Relaxed surfaces of Mg2SiO5H2 (Imm2)

Miller indices refer to the conventional cell with roughly a = 8.3 Å, b = 10.8 Å, c = 5.1 Å. A slab's termination, or an adsorbate's site, needn't be the most stable one. Unless it was free, the lattice is the bulk crystal's, which may come from another functional.

A (110) slab (8 H, 8 Mg, 20 O and 4 Si atoms), relaxed in r2SCAN+rVV10 with the first 15 atoms held:
40
Lattice="5.0557 0 0 2.5279 6.8252 0 0 0 27.402" pbc="T T F"
Mg 5.052 5.987 11.337
O 4.382 4.162 11.385
Si 5.016 2.818 12.038
O 1.571 2.935 12.13
O 4.897 6.819 13.087
Mg 2.524 1.889 13.489
O 4.382 2.496 13.496
H 4.189 6.411 13.604
H 6.773 6.258 13.798
O 2.338 5.794 14.386
H 6.773 5.33 14.974
H 4.189 5.177 15.168
O 1.854 2.267 15.275
Mg 5.052 2.874 15.282
O 4.897 4.77 15.684
O 5.029 4.351 8.13
H 5.046 5.302 8.278
H 4.129 4.061 8.365
O 4.321 0.617 8.64
H 1.578 3.679 8.606
Mg 2.652 1.434 8.904
O 2.387 3.309 9.017
O 1.571 0.242 9.981
Si 5 0.348 10.057
Mg 2.522 4.05 10.826
O 6.93 5.859 10.813
O 4.526 1.604 11.042
O 4.093 1.853 16.665
Si 2.478 1.952 16.744
O 1.85 0.593 17.37
Mg 5.057 5.601 17.42
O 1.959 3.162 17.731
Mg 5.046 0.717 17.954
O 6.923 5.733 17.99
Si 2.479 4.405 18.715
O 4.102 4.505 18.744
O 4.784 1.52 19.716
Mg 5.19 3.364 19.847
O 1.836 4.114 20.146
H 4.385 0.943 20.366

A (110) slab (16 H, 16 Mg, 40 O and 8 Si atoms), relaxed in r2SCAN+rVV10 with the first 30 atoms held:
80
Lattice="5.0557 0 0 0 13.6504 0 0 0 27.5958" pbc="T T F"
Si 5.016 2.818 11.45
Si 2.488 9.643 11.45
O 1.571 2.935 11.542
O 4.099 9.76 11.542
O 4.897 6.819 12.499
O 2.369 13.644 12.499
Mg 2.524 1.889 12.901
O 4.382 2.496 12.908
Mg 5.052 8.714 12.901
O 1.854 9.322 12.908
H 4.189 6.411 13.016
H 1.661 13.236 13.016
H 1.717 6.258 13.21
H 4.245 13.083 13.21
O 2.338 5.794 13.798
O 4.866 12.619 13.798
H 1.717 5.33 14.386
H 4.245 12.156 14.386
H 4.189 5.177 14.58
H 1.661 12.003 14.58
O 1.854 2.267 14.687
Mg 5.052 2.874 14.694
O 4.382 9.092 14.687
Mg 2.524 9.699 14.694
O 4.897 4.77 15.097
O 2.369 11.595 15.097
O 4.099 1.829 16.054
Si 2.488 1.945 16.146
O 1.571 8.654 16.054
Si 5.016 8.77 16.146
H 1.944 10.857 7.207
O 2.74 11.392 7.242
H 2.491 3.329 7.607
H 3.987 10.473 7.887
O 1.822 7.505 8.042
Mg 2.795 13.083 7.998
O 4.153 0.832 8.052
Mg 0.077 8.196 8.233
H 3.335 2.167 8.305
O 4.736 10.031 8.379
O 2.75 2.992 8.467
O 1.434 0.01 9.306
Si 4.918 0.385 9.401
O 4.1 7.036 9.398
Si 2.478 7.17 9.454
O 4.132 12.661 9.897
O 1.863 5.796 10.119
Mg 4.987 10.847 10.109
Mg 2.544 3.992 10.195
O 4.603 1.524 10.534
O 2.018 8.374 10.507
Mg 0.012 5.99 10.743
O 4.388 4.151 10.789
O 1.781 10.967 10.813
Mg 2.404 12.788 10.797
O 1.86 0.612 16.807
Mg 4.931 5.625 16.799
O 4.309 7.447 16.782
Mg 2.54 12.423 16.853
O 2.075 3.239 17.062
O 4.546 10.04 17.089
Mg 0.016 0.771 17.401
Mg 2.459 7.566 17.487
O 4.391 12.618 17.477
O 1.604 5.753 17.699
Si 5.006 11.244 18.142
Si 2.39 4.378 18.195
O 1.572 11.377 18.198
O 3.962 4.753 18.29
O 0.222 1.771 19.129
O 2.208 8.383 19.216
H 0.807 2.597 19.291
Mg 2.605 10.217 19.363
O 1.625 3.931 19.544
Mg 0.267 5.331 19.598
O 4.35 10.908 19.554
H 1.459 7.941 19.709
H 5.019 1.434 19.989
O 0.212 7.022 20.354
H 4.472 7.557 20.389

A (101) slab (24 H, 24 Mg, 60 O and 12 Si atoms), relaxed in r2SCAN+rVV10 with the first 40 atoms held:
120
Lattice="7.2783 0 0 1.2219 14.5052 0 0 0 26.298" pbc="T T F"
Mg 0.521 2.001 11.499
O 2.464 1.959 11.524
O 5.73 4.961 11.524
H 1.033 6.793 11.537
Mg 5.852 6.902 11.499
O 3.075 9.211 11.524
Mg 1.131 9.253 11.499
O 6.341 12.214 11.524
H 1.644 14.046 11.537
Mg 6.463 14.154 11.499
O 7.072 0.224 11.807
O 7.683 7.477 11.807
O 4.829 2.664 12.335
O 5.44 9.916 12.335
H 2.19 5.535 12.559
H 2.801 12.787 12.559
Si 3.504 1.79 12.758
Si 5.812 3.911 12.758
Si 4.115 9.042 12.758
Si 6.423 11.163 12.758
O 4.026 0.26 12.904
O 7.292 3.262 12.904
O 4.637 7.512 12.904
O 7.903 10.515 12.904
O 2.327 5.386 13.505
O 2.938 12.639 13.505
H 6.947 0.361 13.881
H 7.558 7.613 13.881
O 2.836 2.297 14.14
Mg 1.493 3.727 14.078
O 5.362 4.62 14.14
Mg 4.051 6.078 14.078
O 3.447 9.55 14.14
Mg 2.104 10.979 14.078
O 5.973 11.872 14.14
Mg 4.661 13.331 14.078
H 1.149 6.667 14.65
H 1.76 13.919 14.65
O 7.166 0.122 14.799
O 7.777 7.375 14.799
H 1.153 6.659 5.502
H 1.765 13.916 5.501
O 1.553 6.225 6.254
O 2.164 13.479 6.252
O 0.44 3.116 7.262
O 4.742 7.08 7.262
O 1.041 10.371 7.262
O 5.354 14.326 7.264
Mg 0.641 4.965 7.394
Mg 2.884 7.029 7.394
Mg 1.25 12.218 7.39
Mg 3.495 14.279 7.395
O 6.439 0.911 8.001
O 7.052 8.16 8.005
H 4.3 3.238 8.06
H 4.913 10.488 8.06
Si 0.302 2.008 8.391
Si 5.859 7.117 8.391
Si 0.911 9.262 8.392
Si 6.471 14.371 8.392
O 1.706 1.18 8.641
O 2.381 5.325 8.647
O 6.562 5.646 8.637
O 2.318 8.439 8.638
O 2.99 12.573 8.643
O 7.179 12.902 8.641
H 3.075 4.57 8.8
H 3.684 11.819 8.798
O 4.103 3.45 8.984
O 4.716 10.702 8.984
H 2.099 5.63 9.516
H 2.699 12.874 9.511
Mg 3.233 1.761 9.724
Mg 5.86 4.176 9.726
Mg 3.845 9.013 9.724
Mg 6.472 11.43 9.723
O 4.567 0.341 9.817
O 7.164 2.728 9.816
O 5.177 7.592 9.816
O 7.775 9.983 9.817
O 0.682 3.913 15.81
O 3.949 6.89 15.821
O 1.325 11.187 15.832
O 4.498 14.133 15.821
Mg 3.41 1.583 15.88
Mg 6.014 3.941 15.896
Mg 4.058 8.831 15.902
Mg 6.647 11.245 15.886
H 5.912 1.446 15.983
H 6.539 8.753 16.023
O 5.268 2.142 16.181
O 5.897 9.459 16.194
O 3.044 4.602 16.69
O 3.617 11.9 16.88
Si 1.667 3.786 17.118
Si 3.997 5.887 17.125
O 2.145 2.222 17.237
Si 2.264 11.005 17.167
O 6.113 12.58 17.246
Si 4.598 13.193 17.159
O 5.502 5.26 17.254
O 2.769 9.456 17.266
H 4.954 1.968 18.078
H 6.082 9.775 18.119
Mg 1.578 0.839 18.416
O 0.928 4.319 18.414
Mg 6.969 5.725 18.396
O 3.534 6.669 18.423
Mg 2.21 7.979 18.375
O 1.421 11.463 18.448
Mg 7.593 12.988 18.394
O 4.206 14.07 18.44
O 7.116 0.188 18.8
H 4.223 0.84 18.836
O 7.691 7.452 18.756
H 6.369 0.817 18.95
H 7.122 8.232 18.936
H 7.292 10.367 18.866
O 4.855 1.579 18.968
O 6.475 9.844 19.008

A (310) slab (16 H, 16 Mg, 40 O and 8 Si atoms), relaxed in r2SCAN+rVV10 with the first 43 atoms held:
80
Lattice="5.0557 0 0 2.5279 16.6211 0 0 0 28.7483" pbc="T T F"
Mg 2.524 12.354 11.502
O 4.866 3.031 11.648
Mg 5.052 10.33 11.795
O 4.382 16.274 12.15
O 1.854 10.7 12.275
H 4.245 2.841 12.373
Mg 2.524 15.714 12.386
H 1.661 2.778 12.611
O 4.099 6.554 12.575
Si 2.488 6.698 12.613
O 2.369 13.816 12.774
O 1.995 8.213 13.011
O 2.369 2.611 13.248
Si 2.488 9.729 13.41
O 4.099 9.873 13.448
H 6.717 13.648 13.411
Mg 2.524 0.712 13.637
H 4.245 13.586 13.65
O 1.854 5.726 13.747
O 4.382 0.153 13.873
Mg 5.052 6.097 14.228
O 4.866 13.395 14.374
Mg 2.524 4.072 14.52
O 1.854 10.017 14.876
O 4.382 4.443 15.001
Mg 5.052 9.457 15.112
H 4.245 13.205 15.098
O 1.571 0.297 15.301
Si 5.016 0.44 15.338
H 6.717 13.142 15.337
O 4.897 7.559 15.5
O 4.523 1.956 15.737
O 2.369 12.974 15.974
Si 5.016 3.471 16.136
H 4.189 7.391 16.137
O 1.571 3.615 16.173
H 1.717 7.328 16.376
Mg 2.524 11.076 16.362
O 6.91 16.09 16.473
O 4.382 10.517 16.598
Mg 5.052 16.461 16.954
O 2.338 7.138 17.1
Mg 2.524 14.436 17.246
H 6.202 15.345 7.583
O 7.127 15.306 7.848
O 4.369 12.795 8.376
Mg 2.64 13.544 8.42
Mg 0.019 0.012 9.189
O 1.858 0.267 9.483
H 4.233 9.162 9.754
O 6.624 12.82 9.845
Si 5.001 12.944 9.841
O 4.513 14.436 10.369
O 4.767 8.896 10.502
Si 4.991 15.994 10.669
O 6.612 16.136 10.743
O 4.367 11.934 10.956
Mg 5.178 7.155 11.098
O 1.843 6.414 11.171
H 4.862 3.992 11.589
H 2.333 6.177 17.169
O 4.352 3.766 17.566
Mg 2.653 2.964 17.655
O 4.455 14.709 17.661
O 6.603 10.615 18.009
Si 4.976 10.699 18.097
O 2.26 1.229 18.255
O 4.44 12.223 18.583
Si 5.038 13.786 18.869
O 6.658 13.787 18.876
H 1.734 0.92 19.02
O 4.381 9.676 19.17
Mg 2.521 9.81 19.463
Mg 2.852 12.832 20.04
H 4.973 0.006 20.199
O 0.873 0.04 20.295
O 4.307 14.079 20.267
H 3.706 15.724 20.351
O 2.253 11.164 20.829
H 6.527 11.174 21.384

A (010) slab (16 H, 16 Mg, 40 O and 8 Si atoms), relaxed in r2SCAN+rVV10:
80
Lattice="8.4553 0 0 0 10.1115 0 0 0 24.1146" pbc="T T F"
O 7.262 2.622 7.191
O 1.395 3.615 7.238
O 1.149 7.677 7.193
O 7.017 8.671 7.235
Mg 7.067 0.507 7.602
Mg 1.343 5.563 7.603
O 0.616 0.944 7.821
Si 0.338 2.55 7.782
O 7.793 5.999 7.821
Si 8.071 7.606 7.781
Mg 6.861 4.308 8.183
Mg 1.548 9.364 8.184
H 3.077 3.01 8.255
H 5.332 8.07 8.263
O 3.793 2.676 8.831
O 4.618 7.736 8.839
O 5.989 0.635 9.216
H 5.32 1.329 9.166
H 4.172 3.474 9.24
O 2.424 5.691 9.216
H 3.09 6.389 9.168
H 4.236 8.535 9.244
H 3.26 0.655 9.317
O 8.407 3.198 9.333
H 5.144 5.703 9.321
O 0 8.254 9.333
O 2.787 9.953 9.548
O 5.623 4.893 9.55
Si 0.021 2.707 10.914
Si 8.391 7.763 10.914
Mg 6.684 0.157 10.963
O 0.012 1.09 11.049
Mg 1.728 5.214 10.963
O 8.399 6.146 11.049
Mg 1.733 0.137 11.187
Mg 6.679 5.192 11.187
O 1.378 3.354 11.526
O 7.036 8.41 11.531
O 7.155 3.345 11.603
O 1.26 8.4 11.599
O 5.501 0.76 12.411
O 2.912 5.815 12.41
O 2.828 0.884 12.588
O 5.585 5.939 12.59
Mg 5.998 2.582 12.939
Mg 2.414 7.637 12.937
Mg 2.496 2.767 13.028
O 4.315 3.616 13
Mg 5.917 7.822 13.03
O 4.097 8.672 12.999
Si 4.174 0.175 13.144
Si 4.238 5.231 13.145
O 7.052 2.263 14.573
O 1.357 7.323 14.569
O 4.31 0.63 14.731
O 4.101 5.686 14.732
H 8.449 0.867 14.806
H 7.548 3.068 14.78
O 1.781 3.181 14.787
H 8.407 5.93 14.823
H 0.863 8.131 14.771
O 6.626 8.235 14.792
H 1.102 3.864 14.856
H 7.307 8.917 14.861
O 0.418 0.07 15.175
O 7.997 5.129 15.2
H 1.133 0.412 15.746
H 7.28 5.465 15.772
Mg 5.783 1.733 15.926
Mg 2.619 6.789 15.925
O 4.839 3.433 16.212
O 3.566 8.488 16.212
Si 4.551 5.036 16.268
Si 3.854 10.091 16.265
Mg 2.831 2.994 16.416
Mg 5.573 8.048 16.418
O 2.783 1.048 16.774
O 5.621 6.103 16.781
O 5.367 0.043 16.904
O 3.037 5.099 16.903
